Relaxed surfaces of Zn8Ga3FeN3O9 (P1)

Miller indices refer to the conventional cell with roughly a = 6.5 Å, b = 8.5 Å, c = 5.2 Å, alpha = 89.9°, beta = 89.8°, gamma = 79.0°. A slab's termination, or an adsorbate's site, needn't be the most stable one. Unless it was free, the lattice is the bulk crystal's, which may come from another functional.

A (010) slab (4 Fe, 12 Ga, 12 N, 36 O and 32 Zn atoms), relaxed in r2SCAN with the first 32 atoms held:
96
Lattice="8.2882 0 0 -1.7474 8.1315 0 0 0 29.1046" pbc="T T F"
N 6.59 0.498 12.823
Zn 2.856 1.095 12.772
N 4.144 2.587 12.828
Ga 0.421 3.038 12.78
N 1.572 4.564 12.823
Zn 6.126 5.16 12.772
N -0.873 6.653 12.828
Ga 3.692 7.104 12.78
Ga 0.007 0.02 13.633
N 1.144 1.536 13.649
Ga 5.747 2.018 13.622
O 7.034 3.469 13.624
Ga 3.277 4.086 13.633
N 4.414 5.602 13.649
Ga 0.729 6.084 13.622
O 2.016 7.535 13.624
O 5.435 1.636 15.468
Zn 1.629 2.065 15.455
O 2.895 3.634 15.49
O 0.417 5.702 15.468
Zn 4.899 6.131 15.455
O 6.165 7.7 15.49
Fe 4.126 -0.001 15.61
Fe 7.397 4.065 15.61
O 2.513 0.612 16.482
Zn 7.058 1.053 16.479
O 0.015 2.607 16.503
Zn 4.537 3.118 16.466
O 5.783 4.677 16.482
Zn 2.04 5.119 16.479
O 3.285 6.672 16.503
Zn -0.481 7.184 16.466
O 6.632 0.541 7.212
O 4.14 2.602 7.154
O 1.614 4.607 7.212
O -0.878 6.668 7.154
Zn 3 1.181 7.414
Zn 6.27 5.246 7.414
Fe 0.491 3.205 7.539
Fe 3.761 7.271 7.539
Zn 0.008 0.009 8.015
Zn 5.766 2.065 8.001
Zn 3.278 4.075 8.015
Zn 0.748 6.13 8.001
O 1.247 1.545 8.098
O 6.996 3.607 8.082
O 4.518 5.61 8.098
O 1.978 7.672 8.082
O 5.407 1.598 9.935
O 2.895 3.622 9.95
O 0.39 5.663 9.935
O 6.165 7.688 9.95
Zn 4.178 0.066 9.995
Zn 1.664 2.087 10.008
Zn -0.84 4.132 9.995
Zn 4.934 6.152 10.008
O 2.511 0.555 10.867
Zn 7.002 1.005 10.917
Zn 4.524 3.064 10.936
O 5.782 4.62 10.867
Zn 1.984 5.071 10.917
Zn -0.494 7.13 10.936
O -0.014 2.605 10.978
O 3.256 6.671 10.978
O 6.642 0.577 18.325
O 4.157 2.615 18.316
O 1.624 4.643 18.325
O -0.861 6.681 18.316
Zn 2.89 1.081 18.38
Zn 0.399 3.075 18.39
Zn 6.161 5.146 18.38
Zn 3.67 7.141 18.39
Zn 0 0.042 19.281
O 1.248 1.575 19.276
Zn 5.786 2.066 19.268
Zn 3.27 4.108 19.281
O 4.519 5.64 19.276
Zn 0.768 6.131 19.268
O 7.038 3.649 19.356
O 2.02 7.715 19.356
N 5.336 1.522 21.208
N 2.865 3.61 21.219
N 0.318 5.588 21.208
N 6.135 7.676 21.219
Zn 1.583 2.134 21.285
Ga -0.827 4.058 21.251
Zn 4.853 6.199 21.285
Ga 2.444 8.123 21.251
Ga 4.58 3.157 21.684
Ga -0.438 7.223 21.684
Ga 7.131 1.171 21.775
Ga 2.113 5.237 21.775
O 2.485 0.452 21.881
O 5.755 4.518 21.881
N -0.099 2.592 22.099
N 3.172 6.658 22.099

A (010) slab (4 Fe, 12 Ga, 12 N, 36 O and 32 Zn atoms), relaxed in r2SCAN with the first 32 atoms held:
96
Lattice="8.2882 0 0 -1.7474 8.1315 0 0 0 29.1094" pbc="T T F"
O 6.695 0.612 12.619
Zn 2.889 1.041 12.606
O 4.155 2.61 12.641
O 1.677 4.678 12.619
Zn 6.16 5.107 12.606
O -0.862 6.676 12.641
Fe 0.369 3.041 12.761
Fe 3.639 7.107 12.761
Zn 0.03 0.03 13.63
Zn 5.797 2.094 13.617
O 7.043 3.654 13.633
Zn 3.301 4.095 13.63
Zn 0.779 6.16 13.617
O 2.026 7.719 13.633
O 1.275 1.583 13.654
O 4.546 5.649 13.654
Zn 4.164 0.072 15.514
O 5.423 1.596 15.455
Zn 1.673 2.068 15.527
O 2.891 3.629 15.471
Zn -0.854 4.138 15.514
O 0.405 5.661 15.455
Zn 4.943 6.134 15.527
O 6.161 7.694 15.471
O 2.51 0.548 16.403
O 5.781 4.613 16.403
Zn 7.019 1.021 16.484
O -0.001 2.618 16.494
Zn 4.529 3.066 16.495
Zn 2.001 5.087 16.484
O 3.269 6.684 16.494
Zn -0.489 7.132 16.495
O 6.678 0.573 7.099
O 4.14 2.607 7.123
O 1.661 4.639 7.099
O -0.878 6.672 7.123
Zn 3.022 1.168 7.406
Zn 0.499 3.242 7.394
Zn 6.293 5.234 7.406
Zn 3.769 7.308 7.394
Zn 5.767 2.026 8.003
O 7.017 3.575 7.997
Zn 3.25 4.06 8.005
Zn 0.749 6.091 8.003
O 2 7.641 7.997
Zn 6.52 8.126 8.005
O 1.243 1.591 8.14
O 4.513 5.657 8.14
Zn 4.115 0.073 9.946
Zn 7.385 4.139 9.946
N 5.401 1.563 9.963
Ga 1.682 2.02 9.972
N 2.829 3.54 9.981
N 0.383 5.628 9.963
Ga 4.953 6.086 9.972
N 6.099 7.605 9.981
Ga 6.994 0.986 10.746
Ga 1.977 5.052 10.746
N 2.4 0.503 10.809
O -0.003 2.448 10.808
Ga 4.53 3.053 10.758
N 5.671 4.568 10.809
O 3.267 6.513 10.808
Ga -0.488 7.119 10.758
Zn 2.85 1.075 18.329
Ga 0.402 3.033 18.334
Zn 6.12 5.141 18.329
Ga 3.672 7.099 18.334
N 6.586 0.488 18.357
N 4.139 2.575 18.365
N 1.568 4.554 18.357
N -0.878 6.641 18.365
Ga 0.011 0.024 19.11
Ga 5.764 2.029 19.112
Ga 3.281 4.089 19.11
Ga 0.747 6.095 19.112
N 1.139 1.539 19.217
O 7.028 3.477 19.178
N 4.409 5.605 19.217
O 2.01 7.543 19.178
O 5.436 1.595 20.991
O 2.894 3.616 21.033
O 0.418 5.661 20.991
O 6.164 7.682 21.033
Zn 1.631 2.058 21.064
Zn 4.901 6.123 21.064
Fe -0.87 4.059 21.398
Fe 2.4 8.125 21.398
Zn 7.199 1.202 21.697
Zn 4.659 3.231 21.674
Zn 2.181 5.268 21.697
Zn -0.358 7.297 21.674
O 2.503 0.611 22.044
O 5.773 4.677 22.044
O 0.062 2.603 22.113
O 3.332 6.669 22.113

A (100) slab (4 Fe, 12 Ga, 12 N, 36 O and 32 Zn atoms), relaxed in r2SCAN with the first 34 atoms held:
96
Lattice="10.0129 0 0 4.5666 8.9018 0 0 0 26.1339" pbc="T T F"
O 7.858 2.385 11.278
Zn 6.803 4.079 11.281
O 5.135 6.836 11.278
Zn 14.092 8.53 11.281
Zn 9.758 2.818 11.637
Zn 7.035 7.269 11.637
O 0.723 1.1 11.651
O 8.013 5.551 11.651
Ga 4.104 2.543 12.343
Ga 11.394 6.994 12.343
O 5.102 0.883 12.435
O 12.392 5.334 12.435
Fe 7.141 1.32 12.723
O 5.394 3.911 12.691
Fe 4.417 5.771 12.723
O 12.683 8.362 12.691
Zn 1.613 0.996 13.421
O 9.977 3.714 13.41
Zn 8.903 5.446 13.421
O 7.254 8.165 13.41
N 2.832 2.534 13.772
Ga 11.802 4.136 13.822
N 10.122 6.985 13.772
Ga 9.079 8.587 13.822
O 7.329 2.101 14.484
Zn 6.27 3.787 14.483
O 4.606 6.552 14.484
Zn 13.56 8.238 14.483
O 10.215 0.811 14.807
Zn 9.224 2.525 14.845
O 7.492 5.262 14.807
Zn 6.501 6.976 14.845
N 4.622 0.593 15.464
N 11.912 5.044 15.464
O 11 4.369 7.111
O 8.276 8.82 7.111
Zn 2.871 1.604 7.292
Zn 10.161 6.055 7.292
N 3.881 3.186 7.458
N 11.171 7.637 7.458
Ga 5.439 0.102 7.692
Ga 2.715 4.553 7.692
O 8.37 2.718 8.121
O 5.647 7.168 8.121
O 1.254 1.438 8.44
Zn 10.206 3.11 8.385
Zn 7.477 4.319 8.377
O 8.544 5.889 8.44
Zn 7.483 7.561 8.385
Zn 4.753 8.77 8.377
Ga 4.673 2.85 9.147
Ga 11.962 7.301 9.147
N 5.672 1.243 9.155
N 2.949 5.694 9.155
Zn 7.574 1.539 9.39
Zn 4.851 5.99 9.39
O 5.921 4.294 9.539
O 13.21 8.745 9.539
Zn 2.182 1.295 10.243
O 10.398 3.984 10.237
Zn 9.472 5.746 10.243
O 7.675 8.435 10.237
Zn 2.315 4.419 10.527
Zn 9.605 8.87 10.527
N 3.411 2.783 10.637
N 10.701 7.234 10.637
Ga 3.629 2.204 15.475
Ga 10.919 6.655 15.475
Zn 6.504 0.888 15.851
O 4.872 3.642 15.91
Zn 3.781 5.339 15.851
O 12.162 8.093 15.91
Zn 1.072 0.643 16.626
O 9.365 3.383 16.61
Zn 8.362 5.094 16.626
O 6.642 7.834 16.61
N 2.325 2.132 16.925
Zn 11.304 3.8 16.884
N 9.615 6.583 16.925
Zn 8.581 8.251 16.884
O 6.788 1.765 17.709
Zn 8.703 2.023 17.735
Zn 5.817 3.487 17.718
O 4.065 6.216 17.709
Zn 5.98 6.474 17.735
Zn 13.107 7.938 17.718
O 9.708 0.488 17.993
O 6.985 4.939 17.993
Ga 3.37 1.877 18.398
Ga 10.66 6.328 18.398
O 4.143 0.291 18.741
O 11.433 4.742 18.741
Fe 6.027 0.4 18.809
Fe 3.304 4.851 18.809
O 4.323 3.281 19.057
O 11.613 7.732 19.057

A (110) slab (4 Fe, 12 Ga, 12 N, 36 O and 32 Zn atoms), relaxed in r2SCAN with the first 48 atoms held:
96
Lattice="9.6793 0 0 0.0165 10.4357 0 0 0 23.5602" pbc="T T F"
N 3.292 0.678 9.889
Zn 0.019 2.537 9.904
N 3.301 5.896 9.889
Zn 0.027 7.754 9.904
O 6.408 0.569 9.955
O 9.657 0.561 9.956
Ga 3.287 2.589 9.962
Zn 6.38 2.586 9.97
O 6.416 5.787 9.955
O 9.665 5.779 9.956
Ga 3.296 7.807 9.962
Zn 6.388 7.803 9.97
Zn 1.669 0.005 10.832
O 1.676 3.184 10.816
O 8.069 3.161 10.843
N 4.793 3.304 10.832
Zn 1.677 5.222 10.832
O 1.684 8.402 10.816
O 8.077 8.379 10.843
N 4.801 8.522 10.832
Ga 4.814 5.198 10.895
Zn 8.062 5.157 10.856
Ga 4.822 10.416 10.895
Zn 8.07 10.375 10.856
O 1.596 0.584 12.73
N 4.916 0.604 12.696
Zn 1.661 2.563 12.727
Zn 4.836 2.575 12.665
Fe 8.132 2.627 12.7
O 1.604 5.802 12.73
N 4.924 5.822 12.696
Zn 1.669 7.781 12.727
Zn 4.844 7.793 12.665
Fe 8.141 7.845 12.7
O 8.003 0.532 12.765
O 8.012 5.75 12.765
Zn 3.303 5.211 13.629
Zn 3.311 10.428 13.629
Ga 6.405 0.041 13.691
O 0.037 3.193 13.658
O 3.223 3.22 13.681
Zn 0.021 5.183 13.672
Ga 6.413 5.258 13.691
O 0.045 8.411 13.658
O 3.231 8.438 13.681
Zn 0.03 10.401 13.672
O 6.458 3.321 13.77
O 6.466 8.539 13.77
N 1.711 0.572 7.026
N 1.72 5.79 7.026
O 8.046 0.573 7.187
O 8.054 5.791 7.187
O 4.788 0.589 7.263
Zn 1.578 2.399 7.312
O 4.797 5.807 7.263
Zn 1.586 7.617 7.312
Fe 4.827 2.437 7.441
Zn 8.11 2.4 7.405
Zn 8.118 7.617 7.405
Fe 4.835 7.655 7.441
Zn 0.088 0.012 7.854
Zn 0.096 5.23 7.854
Ga 3.152 0.064 8.039
O 6.471 3.197 8.011
Zn 6.471 5.173 8.002
Ga 3.16 5.282 8.039
O 6.479 8.415 8.011
Zn 6.48 10.391 8.002
O 9.681 3.248 8.055
O 3.219 3.329 8.147
O 3.227 8.546 8.147
O 9.69 8.466 8.055
N 6.509 0.719 15.511
N 6.518 5.937 15.511
O 3.205 0.608 15.589
O 9.635 0.603 15.614
Zn 3.225 2.587 15.567
Ga 6.495 2.628 15.637
O 3.213 5.826 15.589
O 9.643 5.821 15.614
Zn 3.234 7.805 15.567
Ga 6.503 7.846 15.637
Zn 9.659 2.622 15.719
Zn 9.667 7.84 15.719
Zn 1.629 4.991 16.199
Ga 8.034 5.048 16.176
Zn 4.883 5.094 16.154
Zn 1.637 10.209 16.199
Zn 4.891 10.311 16.154
Ga 8.042 10.266 16.176
O 4.894 3.223 16.337
O 4.902 8.441 16.337
O 1.642 3.169 16.473
N 8.023 3.281 16.479
O 1.65 8.387 16.473
N 8.031 8.498 16.479

A (120) slab (6 Fe, 18 Ga, 18 N, 54 O and 48 Zn atoms), relaxed in r2SCAN with the first 56 atoms held:
144
Lattice="10.4357 0 0 5.1795 14.0656 0 0 0 25.2707" pbc="T T F"
O 2.031 1.142 10.485
Zn 5.211 1.146 10.5
O 7.249 1.142 10.485
Zn 10.428 1.146 10.5
Zn 2.635 4.777 10.924
Zn 7.853 4.777 10.924
N 4.606 4.866 10.92
N 9.824 4.866 10.92
Ga 5.167 6.628 11.24
Ga 10.385 6.628 11.24
O 7.104 6.704 11.294
O 12.322 6.704 11.294
O 4.615 10.329 11.662
Zn 7.817 10.307 11.688
O 9.833 10.329 11.662
Zn 13.035 10.307 11.688
Zn 5.243 12.198 11.833
O 7.239 12.203 11.817
Zn 10.46 12.198 11.833
O 12.456 12.203 11.817
Zn 2.652 1.889 12.244
Zn 7.87 1.889 12.244
O 4.631 1.833 12.271
O 9.849 1.833 12.271
Zn 5.22 3.75 12.421
Zn 10.438 3.75 12.421
O 1.992 3.7 12.498
O 7.21 3.7 12.498
N 4.511 7.445 12.84
N 9.729 7.445 12.84
Ga 7.818 7.466 12.911
Ga 13.036 7.466 12.911
N 7.101 9.192 13.11
N 12.319 9.192 13.11
Ga 5.207 9.234 13.161
Ga 10.425 9.234 13.161
Fe 7.773 13 13.496
Fe 12.991 13 13.496
O 9.868 12.911 13.605
O 15.086 12.911 13.605
O 2.025 0.768 13.744
O 7.243 0.768 13.744
Zn 5.252 0.757 13.766
Zn 10.47 0.757 13.766
Zn 2.658 4.445 14.158
O 4.634 4.43 14.22
Zn 7.876 4.445 14.158
O 9.852 4.43 14.22
O 7.226 6.327 14.335
O 12.444 6.327 14.335
Zn 5.188 6.331 14.351
Zn 10.405 6.331 14.351
Zn 7.83 9.962 14.774
Zn 13.048 9.962 14.774
N 4.583 10.051 14.77
N 9.801 10.051 14.77
N 9.823 13.717 6.939
N 15.041 13.717 6.939
Zn 7.991 13.815 7.286
Zn 13.208 13.815 7.286
Ga 5.253 1.211 7.618
Ga 10.471 1.211 7.618
O 1.861 1.426 7.553
O 7.079 1.426 7.553
O 4.62 5.164 7.83
O 9.838 5.164 7.83
O 7.279 7.032 7.964
O 12.497 7.032 7.964
Zn 2.743 5.244 8.05
Zn 7.961 5.244 8.05
Zn 5.427 6.814 8.179
Zn 10.645 6.814 8.179
O 4.623 10.687 8.435
O 9.841 10.687 8.435
Zn 5.195 12.528 8.363
Zn 10.413 12.528 8.363
O 7.173 12.578 8.596
O 12.391 12.578 8.596
Zn 8.016 10.887 8.66
Zn 13.233 10.887 8.66
Ga 2.612 2.293 9.037
N 4.52 2.283 8.99
Ga 7.829 2.293 9.037
N 9.738 2.283 8.99
N 1.896 4.015 9.236
N 7.113 4.015 9.236
Ga 5.221 4.062 9.272
Ga 10.438 4.062 9.272
Fe 7.809 7.833 9.596
Fe 13.027 7.833 9.596
O 4.673 7.734 9.744
O 9.89 7.734 9.744
O 7.228 9.644 9.902
O 12.446 9.644 9.902
Zn 5.245 9.652 9.893
Zn 10.463 9.652 9.893
Zn 7.87 13.342 10.308
O 9.839 13.306 10.349
Zn 13.088 13.342 10.308
O 15.057 13.306 10.349
Ga 5.169 11.79 15.05
Ga 10.386 11.79 15.05
O 7.093 11.908 15.142
O 12.311 11.908 15.142
O 4.615 1.439 15.536
O 9.833 1.439 15.536
Zn 2.597 1.466 15.599
Zn 7.815 1.466 15.599
O 2.001 3.336 15.675
Zn 5.249 3.334 15.732
O 7.219 3.336 15.675
Zn 10.467 3.334 15.732
Zn 2.626 7.036 16.147
O 4.605 7.026 16.121
Zn 7.844 7.036 16.147
O 9.823 7.026 16.121
Zn 5.201 8.906 16.304
O 7.188 8.861 16.345
Zn 10.418 8.906 16.304
O 12.406 8.861 16.345
Ga 0.166 0.206 16.716
Ga 5.383 0.206 16.716
N 9.703 12.602 16.704
N 14.921 12.602 16.704
Ga 7.794 12.685 16.852
Ga 13.012 12.685 16.852
N 1.936 0.344 17.006
N 7.154 0.344 17.006
Fe 2.77 4.324 17.152
Fe 7.988 4.324 17.152
O 4.586 4.03 17.421
O 9.804 4.03 17.421
Zn 5.338 5.76 17.371
Zn 10.556 5.76 17.371
O 7.18 5.938 17.612
O 12.398 5.938 17.612
Zn 8.004 9.77 17.813
Zn 13.222 9.77 17.813
Zn 5.307 11.301 17.952
Zn 10.525 11.301 17.952
O 4.617 9.566 18.077
O 9.835 9.566 18.077
O 7.189 11.464 18.114
O 12.407 11.464 18.114
